Relaxed structures: InSb2Se3

In InSb2Se3, one Sb atom in 12 (3-fold site) was replaced by As or Pb. All runs used one cell of 36 atoms, in which the atoms and the lattice relaxed.

InSb2Se3 (P-3m1), relaxed in r2SCAN+D3(BJ) (our DFT code):
{"group": "P-3m1", "cell": {"a": 4.045, "c": 23.258}, "sites": [["In", "2c", 0, 0, 0.1208], ["Sb", "2d", "1/3", "2/3", 0.4652], ["Sb", "2d", "1/3", "2/3", 0.7222], ["Se", "2c", 0, 0, 0.3434], ["Se", "2d", "1/3", "2/3", 0.1982], ["Se", "2d", "1/3", "2/3", 0.9344]]}

InSb2Se3 (P-3m1), relaxed in rVV10 (our DFT code):
{"group": "P-3m1", "cell": {"a": 4.156, "c": 22.84}, "sites": [["In", "2c", 0, 0, 0.1187], ["Sb", "2d", "1/3", "2/3", 0.4641], ["Sb", "2d", "1/3", "2/3", 0.7185], ["Se", "2c", 0, 0, 0.3495], ["Se", "2d", "1/3", "2/3", 0.1993], ["Se", "2d", "1/3", "2/3", 0.9387]]}

InSb2Se3 (P-3m1), relaxed in optPBE-vdW (VASP):
{"group": "P-3m1", "cell": {"a": 4.13, "c": 23.479}, "sites": [["In", "2c", 0, 0, 0.1212], ["Sb", "2d", "1/3", "2/3", 0.4648], ["Sb", "2d", "1/3", "2/3", 0.7204], ["Se", "2c", 0, 0, 0.3457], ["Se", "2d", "1/3", "2/3", 0.1998], ["Se", "2d", "1/3", "2/3", 0.9347]]}

InSb2Se3 (P-3m1), relaxed in HSE06+D3(BJ) (our DFT code):
{"group": "P-3m1", "cell": {"a": 4.014, "c": 21.996}, "sites": [["In", "2c", 0, 0, 0.1213], ["Sb", "2d", "1/3", "2/3", 0.284], ["Sb", "2d", "1/3", "2/3", 0.5365], ["Se", "2c", 0, 0, 0.3526], ["Se", "2d", "1/3", "2/3", 0.0635], ["Se", "2d", "1/3", "2/3", 0.798]]}

As substituting for Sb (3-fold site) in InSb2Se3 (P-3m1), 1 in 12, relaxed in r2SCAN+D3(BJ) (our DFT code):
{"group": "P31m", "cell": {"a": 6.978, "c": 23.208}, "sites": [["As", "1a", 0, 0, 0.5308], ["In", "3c", 0, 0.6653, 0.878], ["In", "3c", 0, 0.6675, 0.1213], ["Sb", "1a", 0, 0, 0.2792], ["Sb", "2b", "1/3", "2/3", 0.2793], ["Sb", "2b", "1/3", "2/3", 0.537], ["Sb", "3c", 0, 0.3206, 0.4681], ["Sb", "3c", 0, 0.3325, 0.72], ["Se", "1a", 0, 0, 0.0653], ["Se", "1a", 0, 0, 0.7994], ["Se", "2b", "1/3", "2/3", 0.0659], ["Se", "2b", "1/3", "2/3", 0.8007], ["Se", "3c", 0, 0.332, 0.1992], ["Se", "3c", 0, 0.3321, 0.9338], ["Se", "3c", 0, 0.6651, 0.3453], ["Se", "3c", 0, 0.6692, 0.654]]}

As substituting for Sb (3-fold site) in InSb2Se3 (P-3m1), 1 in 12, relaxed in rVV10 (our DFT code):
{"group": "P31m", "cell": {"a": 7.168, "c": 22.82}, "sites": [["As", "1a", 0, 0, 0.5313], ["In", "3c", 0, 0.6652, 0.8802], ["In", "3c", 0, 0.6676, 0.1192], ["Sb", "1a", 0, 0, 0.2827], ["Sb", "2b", "1/3", "2/3", 0.283], ["Sb", "2b", "1/3", "2/3", 0.5377], ["Sb", "3c", 0, 0.3211, 0.4667], ["Sb", "3c", 0, 0.3325, 0.7166], ["Se", "1a", 0, 0, 0.0611], ["Se", "1a", 0, 0, 0.7984], ["Se", "2b", "1/3", "2/3", 0.0617], ["Se", "2b", "1/3", "2/3", 0.7999], ["Se", "3c", 0, 0.3319, 0.2002], ["Se", "3c", 0, 0.3321, 0.9381], ["Se", "3c", 0, 0.6653, 0.3512], ["Se", "3c", 0, 0.6693, 0.6483]]}

As substituting for Sb (3-fold site) in InSb2Se3 (P-3m1), 1 in 12, relaxed in optPBE-vdW (VASP):
{"group": "P31m", "cell": {"a": 7.127, "c": 23.436}, "sites": [["As", "1a", 0, 0, 0.5311], ["In", "3c", 0, 0.6653, 0.8776], ["In", "3c", 0, 0.6677, 0.1217], ["Sb", "1a", 0, 0, 0.2808], ["Sb", "2b", "1/3", "2/3", 0.281], ["Sb", "2b", "1/3", "2/3", 0.5374], ["Sb", "3c", 0, 0.3211, 0.4677], ["Sb", "3c", 0, 0.3326, 0.7184], ["Se", "1a", 0, 0, 0.065], ["Se", "1a", 0, 0, 0.7979], ["Se", "2b", "1/3", "2/3", 0.0657], ["Se", "2b", "1/3", "2/3", 0.7993], ["Se", "3c", 0, 0.332, 0.2007], ["Se", "3c", 0, 0.3322, 0.9339], ["Se", "3c", 0, 0.6653, 0.3475], ["Se", "3c", 0, 0.6687, 0.6519]]}

As substituting for Sb (3-fold site) in InSb2Se3 (P-3m1), 1 in 12, relaxed in HSE06+D3(BJ) (our DFT code):
{"group": "P31m", "cell": {"a": 6.923, "c": 21.982}, "sites": [["As", "1a", 0, 0, 0.4681], ["In", "3c", 0, 0.3327, 0.8783], ["In", "3c", 0, 0.3345, 0.1222], ["Sb", "1a", 0, 0, 0.7147], ["Sb", "2b", "1/3", "2/3", 0.4619], ["Sb", "2b", "1/3", "2/3", 0.7148], ["Sb", "3c", 0, 0.6671, 0.2858], ["Sb", "3c", 0, 0.679, 0.5339], ["Se", "1a", 0, 0, 0.204], ["Se", "1a", 0, 0, 0.9368], ["Se", "2b", "1/3", "2/3", 0.2027], ["Se", "2b", "1/3", "2/3", 0.9363], ["Se", "3c", 0, 0.3303, 0.3548], ["Se", "3c", 0, 0.3351, 0.6456], ["Se", "3c", 0, 0.6677, 0.0639], ["Se", "3c", 0, 0.6678, 0.7972]]}

Pb substituting for Sb (3-fold site) in InSb2Se3 (P-3m1), 1 in 12, relaxed in r2SCAN+D3(BJ) (our DFT code) (doubtful):
{"group": "P31m", "cell": {"a": 7.006, "c": 23.162}, "sites": [["In", "3c", 0, 0.6658, 0.8787], ["In", "3c", 0, 0.6685, 0.1216], ["Pb", "1a", 0, 0, 0.5448], ["Sb", "1a", 0, 0, 0.279], ["Sb", "2b", "1/3", "2/3", 0.28], ["Sb", "2b", "1/3", "2/3", 0.5309], ["Sb", "3c", 0, 0.3288, 0.4637], ["Sb", "3c", 0, 0.3323, 0.7207], ["Se", "1a", 0, 0, 0.0651], ["Se", "1a", 0, 0, 0.8001], ["Se", "2b", "1/3", "2/3", 0.0665], ["Se", "2b", "1/3", "2/3", 0.8007], ["Se", "3c", 0, 0.3301, 0.1994], ["Se", "3c", 0, 0.3327, 0.9341], ["Se", "3c", 0, 0.6637, 0.3455], ["Se", "3c", 0, 0.6675, 0.6546]]}

Pb substituting for Sb (3-fold site) in InSb2Se3 (P-3m1), 1 in 12, relaxed in rVV10 (our DFT code):
{"group": "P31m", "cell": {"a": 7.181, "c": 22.995}, "sites": [["In", "3c", 0, 0.6656, 0.8819], ["In", "3c", 0, 0.6679, 0.1186], ["Pb", "1a", 0, 0, 0.5456], ["Sb", "1a", 0, 0, 0.2808], ["Sb", "2b", "1/3", "2/3", 0.2812], ["Sb", "2b", "1/3", "2/3", 0.532], ["Sb", "3c", 0, 0.3304, 0.4624], ["Sb", "3c", 0, 0.3321, 0.7193], ["Se", "1a", 0, 0, 0.0607], ["Se", "1a", 0, 0, 0.8004], ["Se", "2b", "1/3", "2/3", 0.0615], ["Se", "2b", "1/3", "2/3", 0.8012], ["Se", "3c", 0, 0.3306, 0.1989], ["Se", "3c", 0, 0.3326, 0.9389], ["Se", "3c", 0, 0.6636, 0.3489], ["Se", "3c", 0, 0.6673, 0.6513]]}

Pb substituting for Sb (3-fold site) in InSb2Se3 (P-3m1), 1 in 12, relaxed in optPBE-vdW (VASP):
{"group": "P31m", "cell": {"a": 7.148, "c": 23.479}, "sites": [["In", "3c", 0, 0.3314, 0.8782], ["In", "3c", 0, 0.3346, 0.1213], ["Pb", "1a", 0, 0, 0.455], ["Sb", "1a", 0, 0, 0.7198], ["Sb", "2b", "1/3", "2/3", 0.4692], ["Sb", "2b", "1/3", "2/3", 0.7191], ["Sb", "3c", 0, 0.6681, 0.2802], ["Sb", "3c", 0, 0.6711, 0.5372], ["Se", "1a", 0, 0, 0.2011], ["Se", "1a", 0, 0, 0.9352], ["Se", "2b", "1/3", "2/3", 0.2002], ["Se", "2b", "1/3", "2/3", 0.9338], ["Se", "3c", 0, 0.3323, 0.3466], ["Se", "3c", 0, 0.3366, 0.653], ["Se", "3c", 0, 0.6676, 0.0654], ["Se", "3c", 0, 0.67, 0.7995]]}

Pb substituting for Sb (3-fold site) in InSb2Se3 (P-3m1), 1 in 12, relaxed in HSE06+D3(BJ) (our DFT code):
{"group": "P31m", "cell": {"a": 6.921, "c": 22.261}, "sites": [["In", "3c", 0, 0.6662, 0.8799], ["In", "3c", 0, 0.6675, 0.1207], ["Pb", "1a", 0, 0, 0.5461], ["Sb", "1a", 0, 0, 0.2825], ["Sb", "2b", "1/3", "2/3", 0.2824], ["Sb", "2b", "1/3", "2/3", 0.5323], ["Sb", "3c", 0, 0.3284, 0.461], ["Sb", "3c", 0, 0.3326, 0.7181], ["Se", "1a", 0, 0, 0.0626], ["Se", "1a", 0, 0, 0.7991], ["Se", "2b", "1/3", "2/3", 0.0633], ["Se", "2b", "1/3", "2/3", 0.7994], ["Se", "3c", 0, 0.3312, 0.2008], ["Se", "3c", 0, 0.333, 0.9373], ["Se", "3c", 0, 0.6639, 0.3509], ["Se", "3c", 0, 0.6658, 0.6495]]}
